Relaxed structures from a DFT study of these cases:
- Al on Ga's site with added F near the interface of amorphous Al2O3 on amorphous InGaZnO4
- Al on Ga's site near the interface of amorphous Al2O3 on amorphous InGaZnO4

They can include metastable forms and reference structures, such as a clean host or a free molecule. Learned potentials proposed many of the starting structures, and made any amorphous part.

A periodic cell (Al53FGa19In20O158Zn20, charge -1), relaxed in r2SCAN:
271
Lattice="11 0 0 0 11 0 0 0 25.6374" pbc="T T T"
O 7.588 9.469 0.223
O 0.299 9.907 0.231
Ga 8.31 3.747 0.308
In 2.576 3.943 0.482
Zn 6.954 0.243 0.673
Zn 3.568 0.537 0.69
O 5.722 7.175 0.661
Ga 5.7 5.288 1.075
O 8.97 5.326 1.093
In 3.589 7.503 1.081
O 1.399 7.709 1.133
In 9.428 9.08 1.054
O 5.843 3.219 1.168
In 10.954 6.135 1.18
O 3.845 5.378 1.3
O 3.087 2.207 1.634
O 9.1 2.657 1.595
Zn 0.003 2.881 1.637
O 3.365 9.793 1.576
O 0.418 0.959 1.732
Zn 1.488 9.637 1.836
O 0.936 4.463 2.179
O 5.825 0.277 2.33
O 9.661 7.533 2.54
O 8.814 10.589 2.454
Ga 5.816 2.106 2.568
O 6.402 5.538 2.859
Zn 8.455 5.805 2.96
Ga 10.389 0.287 3.086
O 4.309 7.684 3.084
Ga 2.854 2.023 3.431
Zn 8.88 2.861 3.503
O 0.42 9.715 3.488
In 4.294 9.864 3.475
O 1.078 6.711 3.701
O 7.189 2.068 3.793
O 4.61 2.663 3.885
Zn 5 4.679 3.977
Ga 1.345 4.863 3.971
Ga 10.759 7.97 3.976
O 2.911 0.339 4.097
In 7.405 10.917 4.129
O 9.371 4.541 4.242
Zn 2.903 7.101 4.296
In 6.053 7.312 4.279
O 1.632 2.989 4.356
O 6.059 9.377 4.426
O 10.116 1.453 4.474
O 3.212 5.164 4.55
O 7.944 6.872 4.993
Zn 1.631 10.194 5.026
O 2.978 8.83 5.122
Ga 5.705 2.406 5.518
O 6.185 4.21 5.515
O 8.785 10.051 5.478
Zn 0.126 2.949 5.669
O 10.673 8.114 5.775
O 6.617 0.894 5.931
O 0.855 4.902 5.883
In 8.304 4.959 5.959
O 5.038 6.817 6.077
In 2.789 4.035 6.383
In 9.783 0.539 6.493
O 4.132 2.315 6.577
In 8.684 8.22 6.593
O 0.836 10.745 6.702
Zn 0.311 6.523 6.754
In 3.892 8.292 6.941
O 9.703 2.627 6.992
Zn 2.713 0.934 7.145
O 1.48 2.525 7.176
O 4.186 10.416 7.25
Zn 5.649 5.389 7.33
O 9.422 6.279 7.371
O 1.76 7.658 7.606
In 6.393 10.81 7.658
O 7.429 4.412 7.773
O 7.058 8.793 7.787
Ga 0.826 9.277 7.861
O 4.004 4.503 7.999
O 8.461 0.401 8.151
In 8.089 2.535 8.496
O 6.082 1.871 8.633
Ga 4.423 2.716 8.557
O 10.144 9.042 8.618
In 0.279 3.027 8.843
Zn 8.532 5.489 9
O 4.231 8.361 9.026
O 3.338 1.181 9.121
Ga 3.915 10.27 9.146
O 5.905 6.137 9.168
O 2.031 9.777 9.227
O 10.986 1.088 9.517
O 9.441 3.79 9.614
Zn 2.271 7.702 9.62
In 6.318 8.144 9.668
O 5.724 10.396 9.779
O 1.736 3.957 9.963
In 9.391 10.937 10.025
Ga 9.947 7.903 10.123
O 8.31 7.003 10.191
Zn 1.618 0.386 10.267
Ga 4.699 5.333 10.294
O 4.562 3.457 10.354
O 0.49 6.995 10.404
Zn 6.114 1.233 10.559
O 8.059 1.513 10.573
O 3.247 6.514 10.783
Ga 2.906 3.048 11.166
O 9.357 9.295 11.263
In 1.271 5.39 11.572
F 0.829 10.105 11.634
O 2.196 1.478 11.728
In 9.159 2.88 11.685
O 5.495 6.001 11.885
Zn 7.503 6.265 11.945
O 3.392 9.211 11.934
Al 4.247 7.517 11.999
O 5.84 8.492 11.957
O 10.961 3.722 12.124
O 5.214 1.199 12.239
O 8.14 4.542 12.418
O 2.869 4.292 12.486
Zn 4.952 10.307 12.455
O 10.09 1.202 12.791
Ga 0.925 1.376 13.049
Ga 9.714 8.911 13.04
Ga 1.979 9.385 13.109
O 8.258 7.687 13.244
Zn 4.32 5.095 13.434
O 0.473 8.27 13.428
O 3.601 7.043 13.516
O 0.581 5.62 13.628
Ga 5.865 2.103 13.674
O 7.724 2.22 13.832
Ga 6.645 8.406 13.757
Al 10.976 4.018 13.875
O 5.817 3.914 13.97
O 1.463 10.912 14.018
Al 7.728 4.078 14.071
O 6.232 10.17 14.07
O 1 2.677 14.337
O 9.454 9.934 14.529
Al 0.638 6.982 14.651
In 9.281 1.075 14.779
O 9.47 3.87 14.834
O 2.967 9.151 14.927
O 7.456 5.564 15.079
Al 3.634 7.484 15.266
O 5.756 7.61 15.257
O 5.298 1.463 15.364
O 4.137 5.687 15.536
O 10.194 7.221 15.608
O 1.971 6.742 15.718
Al 1.953 10.414 15.674
Al 6.177 10.944 15.652
O 3.058 3.395 15.877
Al 5.832 5.683 15.888
Al 9.81 8.973 15.983
Al 1.388 2.528 16.096
Al 8.638 6.482 16.075
O 7.823 0.285 16.221
Al 2.499 5.056 16.155
O 2.233 1 16.325
O 10.529 1.873 16.41
Al 4.589 2.756 16.43
O 0.694 4.264 16.424
O 8.194 8.249 16.377
O 0.423 9.664 16.382
Al 9.855 3.577 16.672
O 5.773 4.063 16.803
O 5.516 9.778 16.793
Al 6.505 8.234 16.925
O 8.096 2.774 17.221
O 8.923 5.128 17.218
O 3.952 7.702 17.295
O 6.655 6.402 17.395
Al 7.305 4.271 17.64
O 2.705 10.14 17.651
Al 7.917 1.127 17.773
O 4.295 1.909 17.939
O 2.582 5.234 17.92
Al 4.189 9.329 17.858
O 1.526 2.533 18.127
Al 0.947 9.565 18.091
Al 2.621 1.044 18.152
Al 2.759 6.904 18.351
O 10.275 3.473 18.541
Al 1.11 4.321 18.491
O 1.373 7.94 18.577
O 10.191 9.077 18.629
O 6.5 0.532 18.662
Al 10.894 1.786 18.725
O 6.746 8.518 18.715
O 9.335 0.794 18.768
O 0.87 0.178 18.872
O 0.085 5.745 18.869
Al 7.202 6.799 19.145
Al 9.45 5.028 19.231
O 7.468 4.705 19.347
Al 10.688 7.422 19.293
O 8.928 6.82 19.373
Al 5.117 1.498 19.478
O 4.555 9.35 19.642
Al 9.484 10.293 19.687
Al 6.389 9.973 19.797
O 3.341 0.858 19.896
O 3.468 6.77 19.971
O 1.835 4.265 20.313
O 5.957 6.385 20.351
O 0.434 1.885 20.511
O 5.983 2.789 20.462
O 7.992 10.181 20.535
Al 0.976 0.173 20.754
Al 6.16 4.616 20.775
Al 4.854 7.76 20.754
O 5.573 0.343 20.895
O 2.067 9.736 20.871
O 9.778 4.693 20.962
Al 2.941 5.461 21.022
O 0.118 7.447 21.019
Al 3.757 10.45 20.966
O 10.437 10.363 21.125
Al 1.311 3.021 21.451
O 6.211 8.767 21.475
O 4.375 4.566 21.614
Al 6.598 1.65 21.819
Al 0.08 5.756 21.82
Al 1.675 8.148 21.782
O 3.634 8.261 22.024
O 1.856 6.27 22.166
Al 7.597 9.606 22.154
O 8.265 2.328 22.253
O 7.189 4.845 22.301
Al 8.868 4.179 22.392
O 2.699 2.447 22.481
O 1.016 0.426 22.575
O 0.472 3.979 22.646
O 3.877 10.93 22.774
Al 4.146 3.368 22.9
Al 10.616 10.22 22.901
O 6.996 0.095 23.027
O 9.062 9.064 23.015
O 5.616 2.399 23.126
O 9.809 5.921 23.11
Al 2.483 0.86 23.317
O 0.765 8.822 23.287
O 5.034 6.425 23.61
Al 4.158 7.897 23.643
Al 6.588 5.747 23.708
Al 9.295 7.445 23.772
Al 5.356 10.817 23.752
Al 8.705 1.707 23.873
O 9.999 0.522 24.204
O 9.32 3.53 24.2
O 7.592 7.148 24.198
Al 0.103 3.943 24.33
O 5.373 9.112 24.263
O 4.06 3.474 24.671
O 2.842 8.034 24.772
O 2.168 0.55 24.982
Al 5.717 2.643 25.015
Al 1.057 8.375 25.02
O 6.703 4.594 25.093
O 5.205 0.809 25.23
O 7.507 1.947 25.183
O 0.997 5.155 25.22
O 10.271 7.654 25.245
Al 6.575 8.209 25.207
O 0.593 2.58 25.339
Al 0.456 0.744 25.501

A periodic cell (Al53FGa19In20O158Zn20, charge -1), relaxed in r2SCAN:
271
Lattice="11 0 0 0 11 0 0 0 25.6374" pbc="T T T"
O 7.594 9.477 0.233
O 0.289 9.914 0.248
Ga 8.295 3.741 0.321
In 2.575 3.944 0.495
O 5.72 7.178 0.649
Zn 6.915 0.239 0.653
Zn 3.576 0.526 0.686
Ga 5.703 5.294 1.083
O 8.977 5.32 1.083
In 3.589 7.508 1.081
O 1.399 7.709 1.121
In 9.428 9.084 1.086
O 5.868 3.22 1.174
In 10.96 6.134 1.163
O 3.847 5.383 1.303
O 3.099 2.2 1.622
O 9.079 2.649 1.609
O 3.368 9.775 1.562
Zn 10.982 2.879 1.653
O 0.411 0.961 1.756
Zn 1.496 9.632 1.841
O 0.938 4.456 2.167
O 5.77 0.279 2.271
O 9.688 7.512 2.54
O 8.845 10.551 2.539
Ga 5.823 2.087 2.566
O 6.419 5.542 2.859
Zn 8.472 5.783 2.956
Ga 10.421 0.281 3.142
O 4.352 7.689 3.081
Ga 2.881 2.009 3.422
In 4.344 9.868 3.448
Zn 8.878 2.819 3.529
O 0.45 9.697 3.498
O 1.128 6.696 3.684
O 7.184 2.013 3.807
O 4.63 2.655 3.887
Zn 5.029 4.674 3.99
Ga 1.364 4.845 3.959
Ga 10.8 7.94 3.971
O 2.944 0.323 4.083
O 9.36 4.515 4.235
In 7.5 10.912 4.246
O 1.644 2.965 4.331
Zn 2.95 7.09 4.3
In 6.101 7.327 4.284
O 6.115 9.397 4.405
O 10.103 1.431 4.532
O 3.231 5.146 4.544
O 7.984 6.884 5.01
Zn 1.675 10.168 5.016
O 3.033 8.819 5.127
Ga 5.738 2.382 5.524
O 6.211 4.188 5.516
O 8.841 10.069 5.635
Zn 0.132 2.876 5.651
O 10.729 8.076 5.766
O 0.852 4.853 5.856
O 6.699 0.918 6.015
In 8.314 4.962 5.957
O 5.074 6.789 6.062
In 2.796 4.002 6.356
O 4.148 2.29 6.56
In 9.846 0.491 6.734
Zn 0.345 6.475 6.742
In 8.759 8.205 6.666
O 0.905 10.71 6.707
In 3.954 8.273 6.943
Zn 2.746 0.889 7.114
O 9.745 2.599 7.066
O 1.504 2.493 7.16
Zn 5.661 5.359 7.328
O 4.252 10.389 7.258
O 9.458 6.225 7.362
O 1.828 7.58 7.581
In 6.464 10.807 7.735
O 7.446 4.402 7.778
O 7.058 8.77 7.787
Ga 0.87 9.19 7.802
O 3.999 4.484 7.986
O 8.485 0.396 8.373
In 8.082 2.54 8.538
Ga 4.401 2.697 8.544
O 10.172 8.897 8.465
O 6.065 1.879 8.647
In 0.278 3.031 8.804
Zn 8.541 5.504 8.996
O 4.259 8.331 9.039
O 3.333 1.148 9.091
Ga 3.933 10.233 9.14
O 5.91 6.109 9.168
O 2.046 9.724 9.189
O 10.979 1.064 9.437
O 9.467 3.832 9.633
Zn 2.26 7.662 9.606
In 6.334 8.128 9.66
O 5.711 10.399 9.836
O 1.683 3.971 9.981
Ga 9.945 7.955 10.069
Zn 1.637 0.382 10.153
O 8.307 7.029 10.181
Ga 4.679 5.32 10.272
In 9.425 0.195 10.447
O 4.516 3.444 10.354
O 0.466 7.014 10.419
Zn 6.043 1.293 10.567
O 7.96 1.705 10.653
O 3.225 6.483 10.778
Ga 2.861 3.064 11.174
O 9.345 9.31 11.25
In 1.207 5.386 11.595
F 0.821 10.12 11.562
O 2.162 1.466 11.655
In 9.148 3.06 11.689
O 5.463 5.985 11.876
Zn 7.461 6.331 11.933
O 3.381 9.192 11.898
Al 4.228 7.496 11.982
O 5.829 8.468 11.972
O 5.154 1.198 12.25
O 10.973 3.696 12.25
Zn 4.95 10.296 12.404
O 10.02 1.106 12.55
O 2.814 4.274 12.526
O 8.102 4.638 12.459
Ga 0.858 1.324 12.925
Ga 9.691 8.905 13.029
Ga 1.966 9.374 13.057
O 8.235 7.71 13.264
Zn 4.296 5.088 13.417
O 0.45 8.284 13.404
O 3.576 7.041 13.504
O 0.535 5.648 13.624
Ga 5.842 2.096 13.664
O 7.707 2.223 13.788
Ga 6.614 8.418 13.767
O 5.792 3.906 13.979
O 1.422 10.891 13.951
Al 0.032 4.028 14.054
Al 7.687 4.09 14.079
O 6.214 10.182 14.065
O 0.863 2.488 14.317
O 9.45 9.982 14.499
Al 0.612 7.011 14.64
In 9.272 1.118 14.728
O 9.402 3.806 14.833
O 2.949 9.157 14.903
O 7.429 5.573 15.094
Al 3.603 7.488 15.251
O 5.725 7.612 15.261
O 5.288 1.474 15.363
O 4.099 5.687 15.528
O 10.165 7.259 15.594
Al 1.917 10.419 15.612
Al 6.163 10.954 15.647
O 1.942 6.763 15.709
O 3.026 3.386 15.82
Al 5.795 5.701 15.884
Al 1.37 2.503 16.048
Al 9.781 9.012 15.962
O 0.635 4.263 16.065
Al 2.438 5.049 16.096
Al 8.612 6.513 16.065
O 7.813 0.321 16.198
O 2.215 0.984 16.3
Al 4.566 2.776 16.405
O 8.164 8.284 16.358
O 0.403 9.68 16.358
O 10.501 1.871 16.47
Al 9.812 3.586 16.655
O 5.743 4.084 16.805
O 5.496 9.786 16.787
Al 6.482 8.245 16.922
O 8.077 2.812 17.237
O 8.925 5.16 17.206
O 3.928 7.698 17.287
O 6.647 6.41 17.394
Al 7.282 4.319 17.629
O 2.692 10.148 17.654
Al 7.894 1.154 17.757
Al 4.165 9.327 17.846
O 4.27 1.934 17.918
O 2.48 5.219 17.867
Al 2.605 1.054 18.123
O 1.516 2.583 18.052
Al 0.938 9.583 18.065
Al 2.718 6.89 18.319
O 10.306 3.522 18.5
O 6.478 0.55 18.641
Al 10.87 1.794 18.628
Al 1.129 4.306 18.648
O 1.351 7.952 18.555
O 10.184 9.106 18.623
O 6.726 8.528 18.709
O 0.858 0.209 18.828
O 9.307 0.821 18.761
O 0.101 5.755 18.922
Al 7.193 6.815 19.146
Al 9.441 5.055 19.221
O 7.466 4.737 19.341
Al 10.682 7.451 19.293
O 8.926 6.846 19.351
Al 5.101 1.525 19.457
O 4.533 9.361 19.632
Al 9.465 10.321 19.676
Al 6.368 9.99 19.785
O 3.316 0.889 19.876
O 3.448 6.75 19.937
O 1.871 4.241 20.347
O 5.943 6.4 20.346
O 0.437 1.925 20.445
O 5.977 2.81 20.447
O 7.973 10.192 20.519
Al 0.964 0.21 20.717
Al 4.831 7.773 20.734
Al 6.154 4.633 20.778
O 5.55 0.366 20.872
O 2.052 9.763 20.857
Al 3.74 10.484 20.941
O 9.764 4.709 20.951
Al 2.943 5.479 21.046
O 0.097 7.486 21.023
O 10.426 10.403 21.107
Al 1.296 2.997 21.479
O 6.186 8.786 21.46
O 4.374 4.583 21.625
Al 6.59 1.665 21.81
Al 0.053 5.783 21.815
Al 1.658 8.177 21.78
O 3.607 8.242 22.01
Al 7.582 9.614 22.139
O 8.261 2.339 22.248
O 1.823 6.28 22.154
O 7.187 4.859 22.298
Al 8.867 4.191 22.394
O 1.003 0.486 22.538
O 2.698 2.462 22.5
O 0.437 3.974 22.643
O 3.859 10.93 22.755
Al 4.144 3.385 22.912
Al 10.607 10.255 22.885
O 6.976 0.103 23.001
O 9.053 9.081 22.995
O 5.614 2.418 23.117
O 9.789 5.941 23.1
Al 2.472 0.863 23.316
O 0.766 8.869 23.284
O 5.028 6.432 23.6
Al 4.151 7.902 23.634
Al 6.583 5.758 23.711
Al 5.342 10.821 23.729
Al 9.284 7.467 23.769
Al 8.707 1.724 23.871
O 9.999 0.532 24.196
O 9.312 3.537 24.203
O 7.583 7.165 24.192
Al 0.098 3.932 24.336
O 5.37 9.119 24.252
O 4.063 3.487 24.68
O 2.834 8.041 24.761
O 2.156 0.539 24.977
Al 5.716 2.652 25.013
Al 1.051 8.396 25.018
O 6.698 4.601 25.091
O 5.189 0.819 25.197
O 7.501 1.946 25.174
O 1 5.148 25.207
O 10.268 7.671 25.236
Al 6.573 8.223 25.208
O 0.58 2.574 25.352
Al 0.452 0.743 25.522

A periodic cell (Al53FGa19In20O158Zn20, net moment 1 μB), relaxed in r2SCAN:
271
Lattice="11 0 0 0 11 0 0 0 25.6374" pbc="T T T"
O 7.587 9.488 0.237
O 0.293 9.925 0.245
Ga 8.316 3.779 0.324
In 2.588 3.968 0.503
Zn 6.954 0.263 0.682
Zn 3.558 0.561 0.688
O 5.737 7.193 0.687
Ga 5.709 5.309 1.11
O 8.977 5.351 1.127
In 3.601 7.531 1.09
O 1.407 7.729 1.137
In 9.428 9.096 1.064
O 5.858 3.247 1.184
In 10.963 6.155 1.178
O 3.852 5.408 1.319
O 9.106 2.683 1.609
Zn 0.013 2.905 1.645
O 3.369 9.826 1.6
O 0.429 0.982 1.741
O 3.112 2.223 1.658
Zn 1.49 9.651 1.839
O 0.952 4.488 2.188
O 5.855 0.314 2.366
O 8.825 10.614 2.468
Ga 5.83 2.146 2.59
O 9.678 7.559 2.557
O 6.415 5.552 2.91
Zn 8.48 5.833 3
Ga 10.401 0.312 3.094
O 4.342 7.719 3.102
Ga 2.886 2.052 3.457
Zn 8.889 2.901 3.512
O 0.437 9.743 3.5
In 4.31 9.897 3.492
O 1.101 6.738 3.712
O 7.19 2.131 3.834
O 4.64 2.723 3.919
Ga 1.377 4.895 3.978
Ga 10.779 7.996 3.989
Zn 5.047 4.722 4.062
In 7.42 10.944 4.132
O 2.952 0.383 4.166
O 9.399 4.561 4.284
Zn 2.922 7.133 4.287
In 6.084 7.352 4.318
O 1.661 3.029 4.366
O 10.131 1.49 4.48
O 6.063 9.415 4.471
O 3.247 5.204 4.584
O 7.98 6.899 5.019
Zn 1.638 10.21 5.037
O 2.99 8.849 5.144
Ga 5.746 2.43 5.535
O 8.807 10.075 5.479
Zn 0.139 2.988 5.653
O 6.239 4.24 5.66
O 10.718 8.146 5.793
O 6.666 0.928 5.946
O 0.889 4.936 5.904
In 8.382 5.01 6.025
O 5.09 6.822 6.133
In 2.809 4.065 6.399
In 9.79 0.581 6.48
O 4.167 2.361 6.589
In 8.73 8.255 6.62
O 0.826 10.774 6.7
Zn 0.384 6.567 6.785
In 3.936 8.326 6.937
O 9.718 2.684 7.007
Zn 2.773 0.949 7.083
O 1.507 2.52 7.156
O 4.24 10.45 7.239
Zn 5.723 5.401 7.409
O 9.504 6.313 7.371
In 6.434 10.824 7.646
O 1.782 7.715 7.675
O 7.057 8.807 7.752
O 7.563 4.586 7.926
Ga 0.82 9.33 7.887
O 4.016 4.537 8.038
O 8.473 0.446 8.142
In 8.083 2.584 8.52
O 6.096 1.936 8.642
Ga 4.428 2.754 8.576
O 10.145 9.045 8.648
In 0.272 2.976 8.799
O 4.274 8.412 9.032
O 3.378 1.225 9.103
Ga 3.976 10.325 9.135
Zn 8.983 5.522 9.15
O 5.792 6.145 9.236
O 2.087 9.91 9.167
O 10.982 1.044 9.524
Zn 2.41 7.833 9.618
In 6.366 8.145 9.647
O 9.472 3.667 9.683
O 5.773 10.424 9.775
O 1.701 3.865 9.989
In 9.355 10.91 10.007
Zn 1.697 0.506 10.128
O 10.672 6.169 10.128
O 8.208 7.138 10.201
Ga 10.041 7.902 10.203
Ga 4.565 5.324 10.299
O 4.511 3.457 10.406
Zn 6.12 1.261 10.56
O 8.05 1.48 10.592
O 3.124 6.495 10.783
F 0.875 8.278 10.811
Ga 2.867 3.016 11.209
O 9.532 9.347 11.334
In 1.027 5.271 11.508
O 2.182 1.401 11.707
In 9.143 2.795 11.772
O 3.376 9.271 11.806
Zn 7.552 6.288 11.911
O 5.33 5.97 11.97
Al 4.188 7.506 11.972
O 5.802 8.44 11.978
O 5.178 1.196 12.216
O 10.957 3.551 12.274
O 8.104 4.539 12.381
Zn 4.953 10.298 12.393
O 2.767 4.29 12.517
O 10.076 1.007 12.766
Ga 0.897 1.262 13.012
Ga 9.733 8.941 13.121
O 8.261 7.714 13.254
Ga 2.232 9.066 13.269
Zn 4.308 4.949 13.399
O 3.333 7.327 13.478
O 0.489 8.277 13.47
O 0.464 5.606 13.568
Ga 5.881 2.039 13.656
O 7.741 2.179 13.731
Ga 6.636 8.408 13.747
O 1.515 10.733 13.848
O 5.827 3.852 13.962
Al 7.718 4.061 14.038
Al 0.051 3.966 14.061
O 6.215 10.172 14.054
O 0.989 2.48 14.337
Al 0.592 6.94 14.632
O 9.456 9.925 14.628
In 9.273 1.057 14.784
O 9.41 3.759 14.828
O 7.447 5.555 15.046
O 3.071 9.208 15.068
O 5.721 7.591 15.233
O 4.112 5.678 15.347
Al 3.623 7.494 15.296
O 5.294 1.45 15.351
O 10.191 7.212 15.645
Al 1.911 10.431 15.584
Al 6.156 10.922 15.65
O 1.954 6.74 15.683
O 3.059 3.384 15.835
Al 5.809 5.684 15.829
O 0.651 4.258 16.037
Al 1.4 2.499 16.08
Al 2.443 5.035 16.073
Al 8.618 6.483 16.054
Al 9.825 8.957 16.084
O 7.789 0.32 16.212
O 2.231 0.966 16.302
Al 4.585 2.747 16.409
O 8.174 8.235 16.375
O 0.465 9.663 16.366
O 10.522 1.861 16.476
Al 9.801 3.561 16.657
O 5.736 4.085 16.767
O 5.514 9.747 16.79
Al 6.498 8.214 16.926
O 8.063 2.799 17.245
O 8.917 5.132 17.192
O 3.934 7.658 17.283
O 6.637 6.377 17.371
Al 7.269 4.315 17.621
O 2.734 10.16 17.737
Al 7.881 1.142 17.774
O 2.498 5.209 17.846
O 4.29 1.918 17.927
Al 4.185 9.298 17.854
Al 2.629 1.036 18.142
O 1.534 2.574 18.051
Al 0.991 9.584 18.073
Al 2.723 6.869 18.336
O 10.316 3.511 18.492
O 10.178 9.093 18.549
Al 10.874 1.783 18.629
Al 1.148 4.296 18.65
O 1.362 7.942 18.556
O 6.474 0.526 18.654
O 6.726 8.495 18.712
O 0.856 0.203 18.832
O 9.309 0.808 18.754
O 0.114 5.741 18.907
Al 7.196 6.784 19.144
Al 9.45 5.042 19.211
O 7.46 4.734 19.334
O 8.934 6.83 19.326
Al 10.688 7.438 19.271
Al 5.109 1.511 19.478
O 4.55 9.341 19.644
Al 9.477 10.298 19.656
Al 6.377 9.966 19.794
O 3.325 0.895 19.901
O 3.455 6.737 19.945
O 1.884 4.236 20.346
O 0.443 1.922 20.444
O 5.947 6.387 20.353
O 5.984 2.801 20.463
O 7.99 10.165 20.513
Al 0.974 0.205 20.716
Al 4.843 7.763 20.746
Al 6.156 4.624 20.793
O 5.562 0.351 20.887
O 9.763 4.71 20.946
O 2.065 9.76 20.859
O 0.1 7.486 21.003
Al 3.755 10.476 20.953
Al 2.949 5.474 21.062
O 10.442 10.377 21.088
Al 1.299 2.996 21.481
O 6.199 8.773 21.473
O 4.38 4.581 21.646
Al 6.597 1.658 21.828
Al 0.051 5.789 21.807
Al 1.661 8.175 21.776
O 3.614 8.234 22.016
Al 7.589 9.614 22.144
O 1.819 6.281 22.154
O 8.266 2.345 22.265
O 7.189 4.86 22.31
Al 8.873 4.197 22.397
O 1.003 0.48 22.537
O 2.697 2.463 22.51
O 0.436 3.978 22.639
O 3.87 10.93 22.771
Al 4.148 3.377 22.927
Al 10.611 10.25 22.876
O 6.984 0.103 23.013
O 9.063 9.087 23.001
O 5.615 2.405 23.138
O 9.792 5.948 23.096
Al 2.474 0.859 23.312
O 0.769 8.863 23.282
O 5.035 6.442 23.634
Al 4.156 7.913 23.643
Al 6.59 5.765 23.722
Al 9.29 7.472 23.772
Al 5.352 10.832 23.756
Al 8.714 1.736 23.887
O 10.008 0.543 24.198
O 9.322 3.554 24.218
O 7.592 7.172 24.203
Al 0.111 3.95 24.335
O 5.371 9.126 24.268
O 4.07 3.488 24.695
O 2.843 8.062 24.777
O 2.159 0.546 24.976
Al 5.726 2.658 25.031
Al 1.058 8.404 25.019
O 6.714 4.617 25.11
O 5.206 0.82 25.242
O 7.511 1.96 25.194
O 1.003 5.165 25.221
O 10.277 7.673 25.241
Al 6.574 8.226 25.217
O 0.6 2.592 25.348
Al 0.453 0.758 25.509
